Relaxed structures: amorphous Ni50Zr50

A learned potential made each cell by melting and quenching, and DFT then relaxed it at 0 K.

A cell of the glass, with its volume free (Ni50Zr50), relaxed in r2SCAN:
100
Lattice="11.825 0 0 0 11.825 0 0 0 11.825" pbc="T T T"
Ni 6.959 1.666 0.018
Zr 0.785 5.639 0.033
Zr 5.739 5.989 0.156
Zr 1.131 11.232 0.604
Ni 10.371 0.1 0.698
Ni 0.973 8.23 0.663
Ni 3.155 6.723 0.797
Ni 5.803 9.818 0.822
Zr 3.148 3.948 0.876
Ni 3.68 11.183 1.058
Ni 8.69 5.097 1.332
Zr 9.033 2.468 1.388
Ni 6.461 3.76 1.429
Zr 7.85 8.297 1.508
Zr 4.825 1.721 1.732
Zr 10.577 6.83 1.872
Ni 1.621 2.022 2.015
Zr 7.112 11.63 2.079
Ni 2.606 9.214 2.248
Ni 9.458 10.323 2.365
Ni 4.433 5.456 2.518
Zr 4.859 7.986 2.541
Zr 11.705 4.02 2.682
Zr 0.149 9.447 2.953
Ni 4.746 10.606 3.042
Zr 11.165 0.821 3.055
Zr 1.881 6.579 3.156
Zr 7.141 5.546 3.363
Ni 6.991 2.095 3.509
Zr 2.353 11.812 3.497
Ni 5.336 3.664 3.618
Ni 9.194 8.211 3.59
Ni 8.826 0.424 3.87
Ni 9.709 5.597 3.864
Zr 3.018 3.189 3.994
Zr 9.151 3.051 4.358
Zr 6.894 9.792 4.443
Ni 11.38 7.4 4.498
Zr 4.984 0.786 4.725
Ni 0.617 2.48 4.676
Ni 6.162 7.505 4.813
Zr 3.445 9.064 4.928
Ni 0.525 11.595 5.225
Zr 9.986 10.266 5.291
Ni 1.794 4.675 5.405
Zr 4.232 5.942 5.375
Ni 0.817 9.227 5.498
Ni 1.679 7.089 5.906
Zr 8.807 7.357 5.856
Zr 6.227 3.442 6.004
Zr 11.281 5.193 5.951
Zr 7.67 0.552 6.061
Ni 8.75 4.755 6.142
Zr 10.876 1.518 6.354
Ni 2.463 10.753 6.482
Ni 6.719 5.898 6.585
Zr 2.227 1.348 6.693
Ni 3.636 3.712 6.755
Ni 7.749 9.862 6.848
Ni 11.226 7.898 6.916
Ni 8.671 2.593 7.119
Ni 0.883 3.422 7.317
Zr 5.841 8.125 7.425
Zr 4.907 11.139 7.393
Ni 4.764 1.785 7.484
Zr 0.126 10.414 7.79
Zr 2.311 5.555 7.961
Ni 9.406 6.199 8.091
Zr 2.614 8.636 8.073
Ni 7.725 4.422 8.262
Zr 9.453 0.253 8.602
Ni 0.342 1.5 8.748
Zr 9.224 8.917 8.684
Zr 10.342 3.695 8.81
Zr 5.315 4.87 8.785
Zr 6.78 1.86 8.918
Ni 7.036 10.842 8.942
Ni 7.231 6.663 9.032
Zr 11.61 6.945 9.228
Ni 4.606 9.763 9.35
Zr 3.092 2.736 9.477
Ni 4.528 7.24 9.612
Zr 2.278 11.568 9.584
Ni 0.848 4.147 9.732
Ni 0.973 9.389 10.18
Ni 2.154 7.17 10.282
Ni 11.258 11.438 10.265
Ni 3.363 5.18 10.512
Zr 6.605 8.713 10.517
Ni 9.51 1.824 10.749
Zr 7.811 3.908 10.842
Zr 5.155 0.082 10.861
Zr 8.999 6.615 10.926
Ni 5.146 3.237 11.073
Zr 8.273 11.262 11.202
Zr 0.249 2.196 11.396
Ni 10.44 4.259 11.501
Zr 3.398 9.056 11.471
Ni 2.86 1.366 11.701
Zr 10.557 9.216 11.657

A cell of the glass, with its volume free (Ni50Zr50), relaxed in r2SCAN:
100
Lattice="11.8352 0 0 0 11.8352 0 0 0 11.8352" pbc="T T T"
Ni 5.696 4.867 0.146
Zr 1.258 9.674 0.198
Ni 6.046 9.969 0.324
Ni 9.778 3.488 0.525
Ni 5.164 1.913 0.613
Zr 2.495 6.724 0.635
Zr 4.034 11.493 0.607
Zr 10.376 0.165 0.857
Ni 1.519 0.293 0.947
Zr 3.495 3.978 0.882
Zr 5.797 7.365 1.224
Ni 3.696 8.893 1.223
Zr 11.523 5.503 1.342
Zr 0.44 2.61 1.392
Ni 10.69 9.389 1.498
Ni 8.075 9.524 1.682
Zr 7.031 0.053 2.003
Ni 8.644 2.028 2.02
Ni 7.146 5.397 2.138
Zr 9.104 7.275 2.429
Zr 6.229 3.097 2.602
Ni 4.492 5.453 2.618
Ni 5.589 9.676 2.698
Zr 3.242 1.856 2.905
Zr 0.46 8.005 3.042
Ni 3.169 10.318 2.984
Zr 9.51 4.198 3.14
Zr 0.846 11.241 3.092
Ni 10.615 1.367 3.173
Ni 4.888 0.07 3.385
Zr 1.701 4.823 3.646
Zr 9.713 10.568 3.601
Zr 3.655 7.701 3.755
Ni 0.988 2.085 3.868
Ni 11.141 5.91 4.353
Zr 6.449 5.727 4.474
Zr 7.272 8.868 4.468
Ni 4.341 3.877 4.598
Ni 7.036 11.373 4.637
Zr 8.452 1.748 4.701
Ni 9.848 8.011 4.714
Ni 2.67 0.208 4.874
Ni 2.048 9.573 4.991
Ni 11.148 3.252 5.16
Ni 1.39 7.094 5.367
Zr 11.469 0.719 5.53
Zr 5.245 1.488 5.481
Zr 4.539 10.199 5.519
Ni 6.828 3.589 5.669
Ni 5.435 7.628 5.852
Zr 11.614 9.432 5.869
Zr 2.413 2.673 6.021
Ni 0.729 4.911 6.211
Ni 8.104 7.002 6.163
Zr 9.378 4.704 6.3
Zr 3.474 5.721 6.318
Ni 10.924 6.92 6.584
Zr 8.84 11.185 6.65
Ni 9.337 8.793 7.021
Ni 9.645 1.985 7.067
Ni 6.345 11.446 7.138
Ni 4.706 3.561 7.253
Zr 2.503 8.453 7.446
Zr 2.097 11.549 7.398
Zr 6.514 5.536 7.691
Zr 6.748 8.884 7.834
Ni 11.327 0.006 7.871
Ni 4.527 0.999 7.907
Zr 7.138 2.144 7.91
Zr 11.809 2.841 8.009
Ni 2.33 4.269 8.153
Ni 4.722 7.495 8.195
Ni 4.389 10.3 8.235
Zr 0.479 6.155 8.507
Ni 2.463 1.984 8.802
Zr 9.259 6.936 8.811
Zr 11.392 9.469 8.917
Ni 8.653 10.129 9.082
Zr 9.138 3.857 9.323
Ni 2.119 10.033 9.532
Zr 9.575 0.702 9.586
Zr 3.909 5.708 9.714
Ni 3.519 0.066 9.939
Zr 4.698 2.713 9.915
Ni 6.717 4.41 9.902
Zr 6.185 11.557 9.89
Ni 1.81 7.688 10.086
Ni 6.298 6.863 10.199
Zr 0.835 0.564 10.302
Zr 4.315 8.85 10.419
Ni 10.919 5.079 10.51
Zr 1.413 4.02 10.583
Ni 11.032 2.498 10.74
Ni 10.281 10.09 11.016
Zr 7.958 8.658 11.06
Zr 7.509 2.313 11.416
Zr 10.989 7.495 11.381
Ni 2.753 1.902 11.546
Ni 8.16 11.267 11.507
Zr 8.359 5.571 11.767

A cell of the glass, with its volume free (Ni50Zr50), relaxed in r2SCAN:
100
Lattice="11.8316 0 0 0 11.8316 0 0 0 11.8316" pbc="T T T"
Ni 8.355 7.114 0.099
Ni 7.794 9.544 0.076
Zr 1.008 9.586 0.333
Zr 8.373 2.413 0.448
Ni 1.022 3.69 0.364
Ni 2.734 11.587 0.422
Zr 5.062 10.612 0.81
Zr 3.461 4.66 0.877
Ni 6.139 1.268 1.125
Ni 10.971 7.286 1.189
Ni 10.657 3.282 1.447
Zr 0.642 1.266 1.523
Ni 5.664 6.163 1.573
Zr 3.723 1.741 1.712
Ni 9.387 8.915 1.71
Zr 3.584 7.822 1.869
Zr 8.679 5.557 1.971
Zr 0.94 5.919 2.075
Ni 9.83 1.054 2.225
Zr 7.783 11.288 2.224
Zr 6.137 3.593 2.629
Ni 1.037 8.504 2.631
Zr 7.038 8.199 2.704
Ni 1.208 3.565 2.795
Zr 11.011 10.531 2.796
Zr 2.543 10.859 3.056
Ni 5.238 0.297 3.185
Ni 8.795 3.223 3.174
Ni 10.786 4.891 3.208
Ni 5.051 9.709 3.322
Ni 7.334 1.48 3.723
Ni 6.766 5.794 3.791
Ni 4.935 7.241 3.969
Zr 10.768 7.542 4.047
Zr 3.686 4.977 4.075
Ni 8.938 9.541 4.083
Zr 10.989 2.423 4.177
Zr 2.285 2.076 4.423
Ni 1.808 7.023 4.367
Ni 0.382 0.155 4.474
Ni 9.494 0.252 4.566
Ni 0.959 9.416 4.829
Zr 8.933 5.072 5.07
Ni 4.279 11.111 5.064
Zr 0.592 5.003 5.263
Zr 7.15 11.023 5.259
Ni 6.445 3.925 5.361
Zr 5.137 1.678 5.516
Zr 3.351 8.659 5.463
Ni 5.866 8.787 5.617
Zr 10.708 10.253 5.999
Zr 8.283 2.175 6.08
Zr 8.265 8.154 6.296
Ni 2.955 6.104 6.421
Zr 2.077 11.699 6.425
Ni 4.122 3.85 6.519
Zr 5.652 6.144 6.469
Ni 10.205 6.512 6.726
Zr 11.143 1.385 7.046
Zr 0.612 7.652 6.984
Ni 8.899 11.652 7.157
Zr 1.875 3.135 7.386
Ni 7.943 4.788 7.369
Zr 4.972 10.63 7.511
Ni 6.576 0.774 7.648
Ni 2.051 9.628 7.605
Zr 10.552 4.271 8
Ni 6.28 8.347 8.134
Ni 3.877 1.475 8.165
Zr 6.115 3.321 8.212
Ni 1.489 5.706 8.218
Ni 10.159 8.536 8.162
Ni 1.264 0.978 8.73
Zr 3.66 7.875 8.741
Zr 11.336 10.773 9.011
Ni 5.836 6.098 9.102
Zr 8.415 6.582 9.112
Zr 7.996 10.098 9.103
Zr 8.631 1.384 9.223
Zr 3.711 4.758 9.213
Ni 11.195 6.518 9.175
Ni 0.982 8.667 9.565
Zr 2.825 10.921 9.72
Ni 8.568 3.821 9.77
Ni 0.835 4.241 9.867
Ni 5.46 10.146 9.986
Zr 5.481 0.969 10.225
Zr 11.191 2.183 10.466
Zr 2.53 2.232 10.609
Zr 1.474 6.582 10.897
Zr 10.293 8.357 10.855
Ni 0.668 0.089 10.998
Zr 6.123 7.976 11.066
Ni 4.19 6.488 11.173
Ni 3.394 8.897 11.235
Zr 6.654 4.891 11.282
Ni 7.375 11.735 11.304
Zr 10.47 5.093 11.36
Ni 5.043 3.028 11.624
Zr 9.9 11.407 11.737

A cell of the glass, with its volume free (Ni50Zr50), relaxed in r2SCAN:
100
Lattice="11.8242 0 0 0 11.8242 0 0 0 11.8242" pbc="T T T"
Zr 8.814 8.452 0.076
Ni 7.34 10.908 0.125
Zr 1.775 0.992 0.351
Zr 2.451 4.457 0.474
Zr 6.869 6.094 0.523
Zr 11.649 7.147 0.611
Zr 11.185 3.951 0.68
Zr 2.606 9.43 0.669
Ni 8.936 0.741 0.84
Ni 4.112 1.914 0.836
Ni 4.116 6.678 0.828
Zr 11.418 10.376 1.027
Zr 8.221 3.272 1.247
Ni 9.449 5.891 1.471
Zr 5.877 9.278 1.48
Ni 1.964 6.831 1.767
Zr 6.318 0.877 1.903
Ni 3.92 11.509 1.898
Zr 5.095 4.113 2.12
Zr 11.092 1.292 2.46
Ni 7.88 7.697 2.501
Ni 10.297 8.289 2.5
Zr 8.579 10.443 2.502
Ni 0.908 8.829 2.711
Ni 0.641 3.494 2.803
Ni 11.745 5.719 2.802
Ni 5.607 6.753 2.769
Ni 7.435 5.174 2.988
Ni 8.616 1.271 3.214
Zr 2.831 2.315 3.15
Ni 9.855 3.743 3.277
Zr 3.602 8.334 3.316
Zr 1.891 11.281 3.258
Ni 5.451 10.696 3.551
Zr 2.651 5.298 3.7
Zr 9.47 6.236 4.102
Ni 5.099 1.204 4.174
Zr 10.93 10.353 4.338
Zr 7.082 3.018 4.426
Zr 6.588 8.603 4.626
Ni 0.675 1.743 4.721
Ni 9.162 8.642 4.705
Zr 0.601 7.322 4.849
Ni 4.243 3.501 5.025
Ni 1.81 9.489 5.074
Zr 5.583 5.691 5.163
Zr 7.364 11.702 5.161
Zr 11.787 4.263 5.309
Zr 9.88 1.764 5.415
Ni 3.099 1.034 5.46
Ni 3.66 7.742 5.647
Ni 8.872 4.407 5.831
Zr 4.195 10.543 5.854
Ni 7.791 6.941 6.256
Zr 0.996 11.671 6.284
Ni 11.426 9.019 6.578
Ni 10.223 11.452 6.729
Zr 5.22 1.747 6.864
Ni 7.679 2.47 6.928
Zr 2.739 5.826 6.904
Zr 2.315 2.857 6.958
Zr 8.779 9.447 7.014
Zr 10.254 6.514 7.122
Ni 6.299 10.466 7.229
Ni 11.695 1.975 7.312
Ni 4.667 4.314 7.497
Zr 5.571 7.837 7.629
Zr 2.178 8.815 7.655
Ni 7.956 0.305 7.897
Ni 0.331 4.458 7.891
Zr 7.24 5.035 7.869
Zr 9.728 3.393 8.196
Ni 0.671 6.757 8.309
Ni 0.29 10.53 8.342
Ni 8.615 7.692 8.737
Zr 2.617 0.169 8.791
Ni 4.443 10.007 8.779
Ni 5.635 0.314 8.885
Ni 6.185 2.902 8.992
Zr 10.251 0.391 9.132
Ni 2.428 4.601 9.259
Zr 11.077 8.73 9.642
Zr 7.26 10.046 9.592
Zr 0.634 2.647 9.79
Ni 6.915 6.854 9.941
Zr 3.862 2.476 10.021
Zr 4.933 5.203 9.974
Ni 2.208 9.75 10.096
Ni 0.272 5.242 10.344
Ni 7.637 4.263 10.4
Zr 9.598 5.812 10.378
Zr 2.161 6.987 10.375
Zr 7.554 1.436 10.494
Ni 0.437 11.269 10.572
Ni 9.709 2.939 10.716
Zr 4.854 8.254 10.704
Ni 9.617 10.824 11.093
Zr 4.709 11.459 11.177
Ni 11.01 1.205 11.631
Ni 5.901 3.154 11.675

A cell of the glass, with its volume free (Ni50Zr50), relaxed in r2SCAN:
100
Lattice="11.8254 0 0 0 11.8254 0 0 0 11.8254" pbc="T T T"
Ni 1.656 0.206 0.254
Ni 1.251 7.376 0.287
Ni 9.459 8.631 0.442
Zr 8.63 11.392 0.558
Ni 0.847 4.835 0.743
Zr 11.65 2.136 0.833
Zr 11.822 9.884 0.871
Zr 5.223 0.161 0.981
Ni 10.09 4.236 1.098
Ni 7.683 7.261 1.071
Ni 7.166 1.807 1.203
Zr 4.943 7.121 1.369
Zr 10.851 6.753 1.539
Zr 2.837 2.615 1.571
Zr 7.363 4.763 1.665
Ni 4.572 4.626 1.867
Ni 2.532 8.405 1.95
Ni 4.665 9.627 1.852
Ni 10.449 0.287 2.282
Ni 6.975 9.479 2.363
Zr 2.253 5.906 2.512
Zr 2.529 10.962 2.501
Zr 9.506 9.483 2.954
Zr 9.034 2.433 3.059
Zr 11.785 3.988 3.097
Ni 7.929 11.812 3.052
Ni 9.365 5.442 3.172
Zr 5.821 2.501 3.292
Ni 3.683 1.089 3.487
Zr 7.328 7.144 3.687
Ni 11.812 10.809 3.668
Zr 0.882 1.362 3.895
Ni 2.988 3.519 3.941
Zr 0.771 8.51 3.894
Zr 5.567 11.185 3.959
Ni 11.663 6.152 4.175
Zr 4.062 8.356 4.186
Ni 7.366 4.322 4.421
Zr 4.782 5.326 4.453
Ni 9.802 7.551 4.595
Zr 9.843 0.208 5.128
Ni 2.248 6.484 5.07
Ni 3.238 10.962 5.092
Ni 7.144 0.86 5.242
Ni 10.825 2.684 5.324
Zr 7.663 9.668 5.478
Zr 9.629 4.953 5.586
Ni 10.643 9.568 5.598
Zr 1.326 4.221 5.825
Ni 5.979 7.507 5.84
Zr 3.456 1.733 5.939
Ni 5.837 2.92 5.859
Ni 2.263 8.784 6.086
Zr 1.023 11.05 6.168
Ni 4.855 9.563 6.278
Ni 8.365 7.196 6.513
Ni 3.915 4.329 6.671
Zr 11.779 7.023 6.671
Zr 8.155 2.446 6.975
Zr 6.518 5.342 7.051
Ni 8.309 11.549 7.223
Zr 5.833 11.631 7.369
Zr 3.339 6.81 7.534
Zr 11.674 1.859 7.624
Ni 11.234 4.412 7.641
Ni 10.763 11.112 7.562
Ni 0.438 9.081 7.885
Zr 9.448 8.975 7.979
Ni 2.306 0.932 8.076
Zr 6.299 8.404 8.337
Zr 3.286 10.021 8.269
Zr 5.122 2.709 8.365
Zr 2.311 3.687 8.719
Zr 9.174 5.797 8.71
Ni 0.942 5.958 8.767
Ni 9.595 3.104 8.962
Ni 4.766 5.197 9.045
Ni 7.181 3.891 9.273
Zr 9.564 0.529 9.423
Ni 1.99 8.125 9.536
Ni 7.703 10.336 9.494
Zr 0.66 10.935 9.597
Ni 5.126 10.561 9.921
Ni 4.502 7.819 10.043
Ni 0.514 1.722 10.097
Zr 6.637 0.828 10.202
Ni 8.453 7.974 10.175
Zr 3.388 0.897 10.343
Zr 11.3 7.699 10.254
Zr 11.443 4.446 10.429
Ni 10.019 9.979 10.39
Zr 6.562 6.047 10.66
Zr 2.919 5.875 10.902
Ni 2.064 3.22 11.158
Zr 8.595 2.99 11.312
Ni 9.25 5.967 11.382
Ni 11.035 0.123 11.482
Zr 5.194 3.333 11.458
Zr 6.509 9.225 11.528
Zr 3.113 9.494 11.455

A cell of the glass, with its volume free (Ni50Zr50), relaxed in r2SCAN:
100
Lattice="11.8146 0 0 0 11.8146 0 0 0 11.8146" pbc="T T T"
Ni 10.499 4.035 0.018
Ni 8.07 4.608 0.156
Zr 1.674 7.905 0.195
Ni 1.704 11.363 0.151
Ni 1.173 3.579 0.444
Ni 8.221 10.981 0.7
Zr 8.751 2.007 0.76
Zr 3.483 5.246 0.872
Zr 5.816 0.789 0.993
Ni 6.964 8.732 1.244
Ni 10.706 0.142 1.318
Zr 9.06 6.967 1.281
Zr 3.892 10.023 1.346
Zr 0.093 5.627 1.774
Ni 4.705 3.045 1.873
Ni 5.256 7.098 1.852
Ni 11.561 8.205 1.91
Zr 2.569 1.221 1.973
Zr 11.472 2.516 2.135
Ni 9.352 4.337 2.314
Zr 6.659 4.913 2.385
Ni 2.255 3.676 2.598
Ni 8.602 0.46 2.75
Zr 2.754 7.535 2.844
Zr 9.604 9.758 2.755
Zr 0.909 10.63 2.897
Zr 6.534 10.422 3.046
Ni 4.622 0.372 3.274
Ni 4.236 5.292 3.457
Ni 7.89 7.904 3.465
Ni 10.02 6.691 3.604
Zr 6.806 1.929 3.652
Ni 10.725 0.399 3.856
Ni 3.775 9.829 4.006
Ni 11.052 4.644 4.194
Zr 5.643 7.521 4.337
Zr 3.901 2.731 4.541
Zr 1.683 5.147 4.542
Zr 0.228 7.939 4.508
Ni 2.618 0.145 4.598
Zr 9.552 2.774 4.587
Zr 0.792 1.982 4.784
Ni 6.15 4.22 4.878
Ni 10.918 10.141 5.093
Zr 8.263 5.53 5.258
Ni 3.026 7.62 5.31
Ni 6.944 9.551 5.324
Zr 8.551 11.651 5.406
Zr 9.147 8.458 5.802
Zr 5.123 11.675 5.81
Ni 10.793 6.374 6.053
Ni 0.364 11.672 6.137
Zr 4.38 5.583 6.202
Zr 2.363 9.927 6.34
Ni 4.802 9.022 6.363
Ni 2.37 3.796 6.511
Zr 7.304 2.557 6.654
Ni 6.666 7.352 6.788
Ni 4.793 2.954 6.899
Zr 11.687 4.179 6.932
Ni 11.651 8.822 7.06
Zr 2.518 1.262 7.214
Zr 1.645 6.883 7.435
Ni 9.881 10.658 7.431
Zr 10.616 1.454 7.547
Ni 9.147 4.268 7.541
Ni 8.822 6.664 7.639
Zr 6.888 10.057 7.874
Ni 7.957 0.537 8.01
Ni 4.181 10.775 8.215
Zr 6.645 5.178 8.361
Ni 11.121 6.359 8.432
Zr 4.753 7.771 8.634
Zr 5.327 1.252 8.844
Zr 3.449 4.208 8.752
Zr 0.354 10.899 8.753
Ni 1.262 2.736 8.946
Zr 9.962 8.622 9.091
Ni 7.396 7.863 9.183
Ni 10.846 3.685 9.282
Ni 0.729 8.298 9.521
Ni 2.369 0.514 9.603
Zr 8.536 2.741 9.619
Ni 2.724 6.843 9.872
Zr 9.317 5.732 10.134
Zr 2.881 9.809 10.118
Zr 9.296 11.51 10.099
Zr 0.788 5.198 10.303
Ni 4.618 5.576 10.397
Ni 7.074 0.744 10.624
Zr 11.701 1.647 10.874
Zr 6.262 9.975 10.9
Ni 4.286 0 10.999
Zr 3.118 2.392 11.129
Zr 5.919 3.482 11.206
Zr 6.524 6.788 11.316
Ni 11.047 7.195 11.344
Ni 8.701 8.808 11.286
Ni 4.211 7.895 11.594
Zr 11.274 9.942 11.735
